Relaxed structures: Pbcn CaNb2O6(110) on F-43m ZnS(100)

1 cell of CaNb2O6(110) on 6 of ZnS(100), with [001] along [001]; the film is strained by +3.1% and +0.4% in the plane and −1.3% along its normal. The learned potential PET-MAD placed the film on the substrate, for up to three pairs of terminations. DFT then relaxed up to 6 Å on each side of the interface, with the rest of the substrate held and the rest of the film rigid, and the same atoms of each slab alone.

The interface (16 Ca, 32 Nb, 96 O, 42 S and 42 Zn atoms), relaxed in r2SCAN+rVV10:
228
Lattice="3.7975 3.7975 0 -11.3925 11.3925 0 0 0 53.76" pbc="T T F"
Zn 1.893 1.901 7.296
Zn -1.904 5.698 7.296
Zn -5.702 9.496 7.296
S -0.214 1.901 7.496
S -4.012 5.699 7.496
S 0.205 5.699 7.492
S -7.809 9.496 7.496
S -3.593 9.496 7.492
S -7.39 13.294 7.492
Zn -0.002 0.001 8.883
Zn -3.799 3.799 8.883
Zn -0.002 3.801 8.883
Zn -7.597 7.596 8.883
Zn -3.8 7.598 8.883
Zn -7.597 11.396 8.883
S -1.901 3.815 10.235
S 1.896 3.783 10.233
S -5.698 7.613 10.235
S -1.901 7.58 10.233
S -9.496 11.41 10.235
S -5.699 11.378 10.233
Zn -1.898 1.899 11.573
Zn 1.899 1.901 11.595
Zn -5.696 5.696 11.573
Zn -1.898 5.698 11.595
Zn -9.493 9.494 11.573
Zn -5.696 9.496 11.595
S 0 1.899 12.917
S -3.797 5.696 12.917
S 0 5.696 12.917
S -7.595 9.494 12.917
S -3.797 9.494 12.917
S -7.595 13.291 12.917
Zn 0 0 14.259
Zn -3.797 3.797 14.259
Zn 0 3.797 14.259
Zn -7.595 7.595 14.259
Zn -3.797 7.595 14.259
Zn -7.595 11.393 14.259
S -1.899 3.798 15.602
S 1.899 3.797 15.602
S -5.696 7.595 15.602
S -1.899 7.595 15.602
S -9.494 11.393 15.602
S -5.696 11.393 15.602
Zn -1.899 1.899 16.945
Zn 1.899 1.899 16.945
Zn -5.696 5.696 16.945
Zn -1.899 5.696 16.945
Zn -9.494 9.494 16.945
Zn -5.696 9.494 16.945
S 0 1.899 18.287
S -3.797 5.696 18.287
S 0 5.696 18.287
S -7.595 9.494 18.287
S -3.797 9.494 18.287
S -7.595 13.291 18.287
Zn 0.047 3.795 19.623
Zn -3.888 7.589 19.61
Zn -0.026 7.593 19.628
Zn -7.546 11.403 19.629
Zn -3.842 11.392 19.636
Zn -11.363 11.394 19.656
S -1.876 3.775 20.904
S -1.98 7.521 20.886
S 1.923 3.78 21.015
S -5.76 7.625 20.987
S -9.424 11.403 20.984
S -5.698 11.466 21.044
Zn -2.028 9.408 22.194
Zn -1.901 1.964 22.322
Zn -1.908 5.643 22.289
Zn -9.292 9.583 22.421
Zn -5.774 9.553 22.368
Zn -9.41 13.242 22.377
S -3.918 5.313 23.48
S -0.053 5.918 23.643
S 0.021 1.712 23.68
S -3.845 9.54 23.683
S -7.439 13.527 23.743
Zn 0.387 3.839 23.864
Zn -4.187 7.418 23.898
S -7.522 9.461 23.9
Zn -7.297 11.487 24.797
O -5.639 7.138 25.343
O 1.777 3.684 25.425
O -5.729 11.272 26.225
O -8.376 12.396 26.19
Nb -8.138 14.393 26.16
O -2.165 3.086 26.339
Nb -5.26 5.68 26.358
O -3.388 5.739 26.366
Ca -5.481 8.982 26.605
Ca 0.051 3.03 26.816
O 0.223 0.745 27.043
O -3.171 8.69 27.021
O -1.073 7.41 27.417
O -9.84 10.067 27.378
O 2.239 2.584 27.825
Nb -5.502 12.07 27.825
Nb -3.021 3.078 27.86
O -5.044 6.751 27.92
Nb -2.901 6.815 28.005
O -7.414 8.61 27.98
Nb -9.246 11.93 27.989
O 0.418 4.972 28.089
O -2.48 5 28.627
O -7.434 11.526 28.562
O -5.257 10.232 28.764
O -1.216 2.811 28.855
Ca 2.774 4.288 29.422
Ca -2.946 9.948 29.444
O -3.141 7.614 29.62
O -10.068 12.136 29.592
Nb -0.672 4.434 29.831
Nb -6.856 9.672 29.776
O -0.249 6.452 30.004
O -8.878 9.218 29.958
O -6.149 8.211 30.51
O 0.785 3.702 30.575
O -4.792 5.436 30.643
O -7.849 13.741 30.641
O -2.023 4.381 31.201
O -6.804 10.977 31.204
Nb -0.297 7.775 31.392
Nb -6.392 13.061 31.396
O -0.845 1.481 31.577
O -3.922 9.802 31.569
Ca 1.525 1.734 31.779
Ca -4.156 7.436 31.787
O -1.853 7.162 32.358
O -9.574 10.82 32.35
O 0.292 5.847 32.722
O -8.265 8.662 32.731
O -3.559 5.072 33.082
Nb -3.971 10.634 33.148
O -7.473 12.522 33.089
Nb 2.107 5.339 33.151
Nb -1.65 5.314 33.34
Nb -7.729 10.614 33.336
O 1.855 3.432 33.399
O -5.859 7.082 33.404
O -1.156 3.492 33.761
O -5.917 10.098 33.765
O 0.156 1.338 34.136
O -3.771 8.791 34.13
Ca -1.465 8.518 34.697
Ca -7.145 14.225 34.704
O -1.7 6.15 34.916
O -8.577 10.678 34.91
Nb 0.772 2.893 35.092
Nb -5.33 8.175 35.095
O 1.178 4.977 35.281
O -7.397 7.766 35.285
O -3.326 3.975 35.913
O -4.64 6.724 35.865
O -6.398 12.284 35.92
O -9.16 13.606 35.857
O -0.566 2.924 36.489
O -5.347 9.52 36.492
Nb 1.159 6.318 36.679
Nb -4.936 11.604 36.684
O -2.466 8.345 36.857
O -10.781 11.416 36.865
Ca -2.699 5.979 37.075
Ca -8.411 11.67 37.066
O -0.396 5.705 37.646
O -8.118 9.363 37.638
O 1.749 4.39 38.01
O -6.808 7.205 38.019
O -2.103 3.615 38.37
Nb 3.564 3.883 38.439
Nb -2.515 9.178 38.436
O -6.016 11.065 38.377
Nb -0.193 3.857 38.627
Nb -6.272 9.157 38.624
O -4.402 5.625 38.692
O -8.081 13.367 38.687
O 0.301 2.035 39.049
O -4.46 8.641 39.053
O -2.314 7.335 39.418
O -9.779 11.274 39.423
Ca -0.008 7.061 39.985
Ca -5.688 12.768 39.992
O -0.243 4.693 40.204
O -7.12 9.221 40.198
Nb -3.873 6.719 40.383
Nb -9.164 12.829 40.38
O 2.635 3.521 40.569
O -5.94 6.31 40.573
O -3.164 5.261 41.121
O -7.698 12.13 41.112
O -1.833 2.496 41.221
O -4.921 10.792 41.22
O 0.914 1.485 41.781
O -3.917 8.043 41.778
Nb 2.68 4.843 41.979
Nb -3.471 10.074 41.98
O -1.009 6.88 42.248
O -9.309 9.971 42.248
Ca -1.19 4.525 42.272
Ca -6.955 10.15 42.267
O 1.087 4.29 42.975
O -6.719 7.875 42.971
O -5.404 5.716 43.231
O -8.145 14.369 43.229
O -0.551 2.095 43.733
O -4.52 9.513 43.73
O -2.823 3.961 43.845
Nb -1.191 7.705 43.849
Nb -10.136 10.156 43.849
O -6.395 11.784 43.839
Nb 1.338 2.477 43.968
Nb -4.905 7.623 43.967
O -3.029 7.151 44.4
O -9.576 11.993 44.401
O -0.866 5.939 44.906
O -8.367 9.827 44.9
Ca 1.411 5.593 45.144
Ca -4.228 11.349 45.144
Nb -2.544 4.995 45.401
Nb -7.428 11.508 45.394
O 1.313 3.33 45.499
O -5.762 7.652 45.498
O -4.405 4.979 45.577
O -7.402 13.37 45.575
O -6.106 10.953 46.447
O -1.991 3.672 46.451

The strained slab of Pbcn CaNb2O6(110) alone (16 Ca, 32 Nb and 96 O atoms), relaxed in r2SCAN+rVV10:
144
Lattice="3.7975 3.7975 0 -11.3925 11.3925 0 0 0 34.56" pbc="T T F"
O 1.935 3.511 6.716
O -5.967 7.002 6.714
O -3.557 5.703 7.605
O -8.156 12.495 7.607
O -2.217 3.043 7.669
O -5.501 11.154 7.669
Nb -5.424 5.683 7.765
Nb -8.138 14.363 7.766
Ca 0.056 3.132 8.037
Ca -5.588 8.881 8.035
O 0.38 0.855 8.28
O -3.311 8.561 8.285
O -1.153 7.343 8.77
O -9.796 10.09 8.774
Nb -3.074 3.075 9.198
Nb -5.531 12.01 9.198
O 2.207 2.695 9.315
O -5.149 6.732 9.313
Nb -2.995 6.78 9.314
Nb -9.233 11.932 9.315
O 0.346 4.976 9.438
O -7.431 8.587 9.437
O -2.565 4.971 9.944
O -7.427 11.502 9.947
O -1.259 2.812 10.195
O -5.268 10.191 10.192
Ca 2.775 4.336 10.887
O -3.171 7.597 10.924
Ca -2.995 9.957 10.882
O -10.056 12.111 10.923
Nb -0.713 4.42 11.185
Nb -6.871 9.642 11.185
O -0.278 6.44 11.39
O -8.891 9.207 11.39
O 0.738 3.701 11.944
O -6.156 8.19 11.944
O -4.817 5.425 12.038
O -7.875 13.75 12.047
O -2.042 4.371 12.593
O -6.823 10.967 12.596
Nb -0.316 7.764 12.783
Nb -6.411 13.05 12.788
O -0.864 1.471 12.969
O -3.941 9.792 12.961
Ca 1.506 1.724 13.17
Ca -4.174 7.425 13.179
O -9.593 10.81 13.742
O -1.872 7.152 13.75
O 0.273 5.837 14.114
O -8.283 8.652 14.122
O -3.578 5.062 14.474
Nb 2.088 5.329 14.543
Nb -3.99 10.624 14.54
O -7.492 12.512 14.481
Nb -1.669 5.303 14.731
Nb -7.748 10.604 14.728
O 1.836 3.422 14.791
O -5.878 7.072 14.796
O -1.175 3.482 15.153
O -5.936 10.088 15.157
O 0.138 1.328 15.527
O -3.79 8.781 15.522
Ca -1.484 8.508 16.089
Ca -7.163 14.214 16.096
O -1.719 6.14 16.308
O -8.596 10.667 16.302
Nb 0.753 2.883 16.483
Nb -5.348 8.165 16.487
O 1.159 4.967 16.673
O -7.416 7.756 16.677
O -9.179 13.596 17.248
O -3.345 3.965 17.305
O -4.659 6.714 17.257
O -6.417 12.274 17.312
O -0.585 2.914 17.881
O -5.366 9.51 17.884
Nb 1.14 6.308 18.071
Nb -4.955 11.594 18.076
O -2.485 8.335 18.248
O -10.8 11.406 18.257
Ca -2.718 5.968 18.467
Ca -8.43 11.659 18.458
O -0.415 5.695 19.038
O -8.136 9.353 19.03
O 1.73 4.38 19.401
O -6.827 7.195 19.41
O -2.121 3.605 19.761
Nb 3.545 3.872 19.831
Nb -2.533 9.167 19.828
O -6.035 11.055 19.769
Nb -0.212 3.846 20.019
Nb -6.291 9.147 20.016
O -4.421 5.615 20.083
O -8.1 13.357 20.079
O 0.282 2.025 20.441
O -4.479 8.631 20.445
O -2.333 7.324 20.81
O -9.798 11.264 20.815
Ca -0.027 7.051 21.377
Ca -5.707 12.758 21.384
O -0.262 4.683 21.596
O -7.139 9.21 21.589
Nb -3.892 6.708 21.775
Nb -9.183 12.818 21.771
O 2.616 3.51 21.961
O -5.959 6.299 21.965
O -3.183 5.251 22.513
O -7.717 12.12 22.504
O -1.851 2.486 22.613
O -4.94 10.782 22.612
O 0.895 1.475 23.173
O -3.936 8.033 23.17
Nb 2.661 4.832 23.37
Nb -3.49 10.064 23.372
O -1.028 6.87 23.639
O -9.328 9.96 23.64
Ca -1.209 4.514 23.663
Ca -6.974 10.14 23.659
O 1.068 4.28 24.366
O -6.738 7.865 24.363
O -5.423 5.706 24.623
O -8.164 14.359 24.621
O -0.57 2.085 25.124
O -4.539 9.503 25.122
O -2.841 3.951 25.236
Nb -1.21 7.695 25.241
O -6.414 11.774 25.231
Nb -6.357 13.943 25.241
Nb 1.319 2.467 25.359
Nb -4.924 7.613 25.359
O -3.048 7.141 25.792
O -9.595 11.983 25.792
O -0.885 5.929 26.297
O -8.386 9.817 26.291
Ca 1.392 5.583 26.536
Ca -4.246 11.338 26.536
Nb -2.563 4.985 26.793
Nb -7.447 11.497 26.786
O 1.294 3.32 26.891
O -5.781 7.641 26.89
O -4.424 4.969 26.969
O -7.421 13.359 26.967
O -2.01 3.662 27.843
O -6.125 10.943 27.839

The interface (16 Ca, 32 Nb, 96 O, 42 S and 42 Zn atoms), relaxed in r2SCAN+rVV10:
228
Lattice="3.7975 3.7975 0 -11.3925 11.3925 0 0 0 56" pbc="T T F"
S -0.004 1.899 7.573
S -3.802 5.696 7.573
S -7.599 9.494 7.573
Zn -0.004 0.452 9.182
Zn -0.002 3.349 9.18
Zn -3.801 4.25 9.182
Zn -3.8 7.146 9.18
Zn -7.599 8.047 9.182
Zn -7.597 10.944 9.18
S -1.901 3.8 10.444
S 1.893 3.801 10.445
S -5.699 7.598 10.444
S -1.905 7.598 10.445
S -9.496 11.395 10.444
S -5.702 11.396 10.445
Zn -1.876 5.699 11.798
Zn 1.87 5.699 11.8
Zn -5.673 9.497 11.798
Zn -1.927 9.497 11.8
Zn -9.471 13.294 11.798
Zn -5.725 13.294 11.8
S -0.003 1.899 13.126
S -3.8 5.696 13.126
S -7.598 9.494 13.126
S -0.003 5.697 13.155
S -3.8 9.494 13.155
S -7.598 13.292 13.155
Zn 0 0 14.481
Zn -3.797 3.797 14.481
Zn 0 3.797 14.481
Zn -7.595 7.595 14.481
Zn -3.797 7.595 14.481
Zn -7.595 11.393 14.481
S -1.899 3.798 15.823
S 1.899 3.797 15.823
S -5.696 7.595 15.823
S -1.899 7.595 15.823
S -9.494 11.393 15.823
S -5.696 11.393 15.823
Zn -1.899 1.899 17.166
Zn 1.899 1.899 17.166
Zn -5.696 5.696 17.166
Zn -1.899 5.696 17.166
Zn -9.494 9.494 17.166
Zn -5.696 9.494 17.166
S 0 1.899 18.509
S -3.797 5.696 18.509
S 0 5.696 18.509
S -7.595 9.494 18.509
S -3.797 9.494 18.509
S -7.595 13.291 18.509
Zn 0 0 19.851
Zn -3.797 3.797 19.851
Zn 0 3.797 19.851
Zn -7.595 7.595 19.851
Zn -3.797 7.595 19.851
Zn -7.595 11.393 19.851
S -1.92 3.739 21.201
S 1.908 3.79 21.206
S -5.715 7.564 21.188
S -1.908 7.562 21.177
S -5.679 11.422 21.182
S -9.467 11.478 21.198
Zn -1.936 5.658 22.486
Zn -1.972 9.437 22.507
Zn -5.76 9.504 22.469
Zn -9.392 9.567 22.491
Zn 1.916 5.638 22.601
Zn -9.416 13.355 22.655
S -3.863 5.709 23.84
S -3.895 9.422 23.844
S -0.094 5.531 23.868
S -7.535 9.577 23.941
S -7.4 13.321 23.878
S 0.008 1.929 23.952
Zn -3.589 3.715 24.884
Zn -4.497 7.598 25.07
Zn -10.646 11.38 25.06
Zn -3.9 11.4 25.098
Zn -0.194 3.72 25.472
Zn -7.235 11.437 25.467
O -5.449 11.423 26.344
S -9.11 12.098 26.444
S -2.231 3.605 26.578
S -6.027 7.013 26.563
O 1.004 4.096 26.972
O -7.847 9.594 27.969
Nb -4.706 11.713 28.087
Nb 0.884 5.5 28.192
O -2.443 7.827 28.243
O -0.932 5.76 28.376
O -10.9 11.019 28.381
Ca 1.038 2.016 28.503
Ca -4.648 7.614 28.83
O -4.99 9.882 28.943
O -1.199 2.122 29.062
O -6.257 12.052 29.199
O -3.216 3.571 29.455
O 0.572 4.118 29.695
Nb -1.456 7.526 29.672
O -6.986 8.02 29.681
Nb -6.785 9.936 29.911
Nb -6.799 13.945 29.855
O -4.884 5.662 30.032
Nb -1.397 3.987 30.077
O -8.667 13.454 30.078
O -8.584 10.557 30.398
O -1.923 5.752 30.656
O -3.272 7.835 30.757
O -10.763 11.819 30.931
Ca 2.146 4.542 31.421
Ca -3.55 10.135 31.359
O -5.959 9.917 31.508
O -1.337 3.104 31.621
Nb -3.872 6.239 31.765
Nb -9.119 12.42 31.805
O -0.475 8.028 32.007
O -7.082 12.829 31.953
O -5.342 6.998 32.467
O 1.577 2.488 32.551
O 0.242 5.238 32.615
O -8.108 8.3 32.593
O -2.551 6.289 33.183
O -9.147 11.069 33.179
Nb -0.468 6.7 33.375
Nb -5.754 12.795 33.37
O -3.726 9.17 33.547
O -0.655 0.855 33.556
Ca -0.402 3.225 33.757
Ca -6.093 8.937 33.766
O -2.708 3.518 34.328
O -6.366 11.239 34.337
O -1.069 8.625 34.709
O -7.681 13.384 34.7
Nb 3.204 3.807 35.129
O -1.006 5.62 35.067
Nb -2.894 9.121 35.126
O -8.456 9.533 35.06
Nb -2.914 5.363 35.315
Nb -8.215 11.443 35.318
O 1.296 3.554 35.377
O -6.446 7.234 35.382
O -3.43 7.175 35.744
O -10.036 11.936 35.739
O -0.798 1.856 36.114
O -4.737 9.322 36.108
Ca 0.696 5.948 36.682
Ca -5.01 11.627 36.675
O -2.851 4.515 36.888
O -7.378 11.392 36.895
Nb 0.757 2.471 37.07
Nb -5.353 7.763 37.073
O 2.842 2.878 37.26
O -1.964 9.493 37.264
O 0.078 3.933 37.835
O -6.804 8.452 37.843
O -1.244 6.695 37.899
O -9.553 9.766 37.891
O 0.789 1.133 38.467
O -4.008 7.745 38.47
Nb -1.924 8.157 38.663
Nb -7.21 14.252 38.658
O -2.112 2.312 38.843
O -5.183 10.627 38.835
Ca -1.859 4.682 39.045
Ca -7.55 10.393 39.053
O -4.165 4.975 39.616
O -7.823 12.696 39.624
O 2.254 3.449 39.988
O -2.525 10.082 39.997
O -9.913 10.99 40.348
Nb 1.747 5.264 40.417
O -2.463 7.076 40.355
Nb -4.351 10.578 40.414
Nb -4.371 6.82 40.602
Nb -9.672 12.899 40.605
O -0.161 5.011 40.665
O -7.903 8.69 40.67
O -0.101 2.001 41.027
O -4.887 8.632 41.031
O -2.255 3.313 41.401
O -6.194 10.778 41.396
Ca -0.76 7.405 41.97
Ca -6.467 13.084 41.963
O -4.308 5.972 42.176
O -8.835 12.849 42.183
Nb -0.7 3.928 42.358
Nb -6.81 9.22 42.361
O 1.385 4.334 42.547
O -3.421 10.95 42.551
O -1.398 5.394 43.09
O -8.267 9.928 43.099
O -2.736 8.171 43.199
O -11.032 11.26 43.2
O -0.651 2.614 43.759
O -5.485 9.176 43.756
Nb 2.707 4.38 43.957
Nb -3.454 9.621 43.958
O -3.558 3.783 44.226
Ca -3.378 6.137 44.246
Ca -9.004 11.902 44.25
O -6.648 12.083 44.226
O -5.653 6.373 44.95
O 2.155 2.787 44.953
O 0.841 4.947 45.207
O -4.015 11.485 45.209
O -0.041 1.148 45.711
O -4.015 8.573 45.709
O -1.744 6.697 45.818
Nb 0.425 6.754 45.828
O -9.567 10.27 45.823
Nb -5.823 11.901 45.828
Nb 0.341 3.038 45.946
Nb -5.905 8.187 45.945
O -1.535 3.516 46.379
O -6.377 10.064 46.379
O -3.701 4.725 46.878
O -7.589 12.226 46.884
Ca -2.18 8.865 47.122
Ca -7.935 14.504 47.122
Nb -2.021 5.664 47.373
Nb -8.533 10.548 47.38
O 1.195 3.012 47.478
O -5.877 7.331 47.476
O -0.159 5.69 47.554
O -8.549 8.687 47.556
O -2.575 6.986 48.425
O -9.856 11.101 48.43
